Relaxed structures: NaSbO3/BiAlO3 on NdGaO3(001)

Each layer is strained to the substrate's lattice, and an alloy is one ordered cell. In a superlattice, the layers' middles were held while the interfaces relaxed.

Bulk BiAlO3, strained in its (001) plane, started from a⁻a⁻c⁻ tilts (BiAlO3), relaxed in r2SCAN:
{"group": "Imma", "cell": {"a": 5.47, "b": 7.395, "c": 5.47}, "sites": [["Al", "4a", 0, 0, 0], ["Bi", "4e", 0, 0.25, 0.4809], ["O", "4e", 0, 0.25, 0.9323], ["O", "8g", 0.25, 0.0421, 0.25]]}

A superlattice of the two layers (11 Al, 11 Bi, 13 Na, 72 O and 13 Sb atoms), relaxed in r2SCAN:
120
Lattice="5.47 0 0 0 5.47 0 0 0 45.4335" pbc="T T T"
O 3.952 1.27 0.32
O 4.228 4.031 0.34
O 0.252 0.147 1.843
Bi 0.018 2.411 1.847
O 2.368 2.805 1.89
Bi 2.922 5.325 1.909
O 4.026 1.31 3.489
O 4.083 4.093 3.483
Al 5.468 5.448 3.742
Al 2.75 2.761 3.764
O 1.338 1.366 3.99
O 1.346 4.083 4.005
Bi 2.674 0.307 5.589
O 3.028 2.601 5.608
Bi 0.118 3.024 5.613
O 5.151 5.339 5.607
O 1.408 1.329 7.21
O 1.327 4.064 7.21
Al 0 0 7.471
Al 2.735 2.735 7.471
O 4.143 1.406 7.731
O 4.062 4.141 7.731
O 0.305 0.133 9.339
Bi 5.378 2.437 9.339
O 2.43 2.868 9.339
Bi 2.827 5.172 9.339
O 4.143 1.406 10.946
O 4.062 4.141 10.946
Al 0 0 11.206
Al 2.735 2.735 11.206
O 1.408 1.329 11.467
O 1.327 4.064 11.467
Bi 2.643 0.298 13.074
O 3.04 2.602 13.074
Bi 0.092 3.033 13.074
O 5.165 5.337 13.074
O 1.409 1.329 14.692
O 1.312 4.056 14.688
Al 2.757 2.732 14.931
Al 5.452 5.468 14.93
O 4.155 1.423 15.167
O 4.036 4.167 15.18
O 0.248 0.141 16.802
Bi 5.447 2.4 16.772
O 2.472 2.876 16.8
Bi 2.832 5.121 16.83
O 4.212 1.55 18.492
O 4.03 4.217 18.471
Al 2.694 2.735 18.691
Al 0.045 5.392 18.678
O 1.347 1.389 18.868
O 1.298 4.051 18.866
Bi 0.003 2.559 20.232
Na 2.737 5.452 20.331
O 5.103 0.16 20.56
O 3.054 2.668 20.565
O 1.617 4.371 22.138
O 1.108 1.642 22.211
Sb 2.74 2.749 22.484
Sb 5.465 5.463 22.482
O 3.878 1.168 22.848
O 4.353 3.876 22.784
O 0.481 0.119 24.39
Na 5.433 2.54 24.395
O 2.258 2.892 24.39
Na 2.77 5.293 24.394
O 4.339 3.886 25.949
O 3.867 1.151 25.953
Sb 0 0.008 26.301
Sb 2.737 2.746 26.301
O 1.131 1.605 26.635
O 1.605 4.339 26.65
Na 2.695 0.204 28.215
O 3.222 2.615 28.207
Na 0.043 2.937 28.212
O 4.984 5.352 28.207
O 1.131 1.595 29.773
O 1.604 4.33 29.773
Sb 0 0 30.118
Sb 2.735 2.735 30.118
O 3.866 1.14 30.462
O 4.339 3.875 30.462
O 0.482 0.122 32.032
Na 5.429 2.538 32.032
O 2.253 2.857 32.032
Na 2.776 5.273 32.032
O 3.866 1.14 33.602
O 4.339 3.875 33.602
Sb 0 0 33.946
Sb 2.735 2.735 33.946
O 1.131 1.595 34.291
O 1.604 4.33 34.291
Na 2.694 0.197 35.861
O 3.217 2.613 35.861
Na 0.041 2.932 35.861
O 4.988 5.348 35.861
O 1.131 1.59 37.427
O 1.601 4.327 37.424
Sb 2.733 2.733 37.767
Sb 0 5.467 37.785
O 3.864 1.139 38.118
O 4.337 3.871 38.118
O 0.476 0.116 39.704
Na 5.426 2.528 39.69
O 2.242 2.858 39.669
Na 2.775 5.273 39.689
O 3.866 1.134 41.255
O 4.342 3.864 41.262
Sb 2.736 2.727 41.564
Sb 0.001 5.464 41.642
O 1.149 1.594 41.947
O 1.618 4.315 41.947
Na 2.751 0.155 43.487
O 3.216 2.604 43.484
Na 0.03 2.924 43.483
O 5.065 5.369 43.54
O 1.08 1.652 45.24
O 1.589 4.391 45.196
Sb 2.698 2.787 45.332
Al 0.059 5.455 45.304
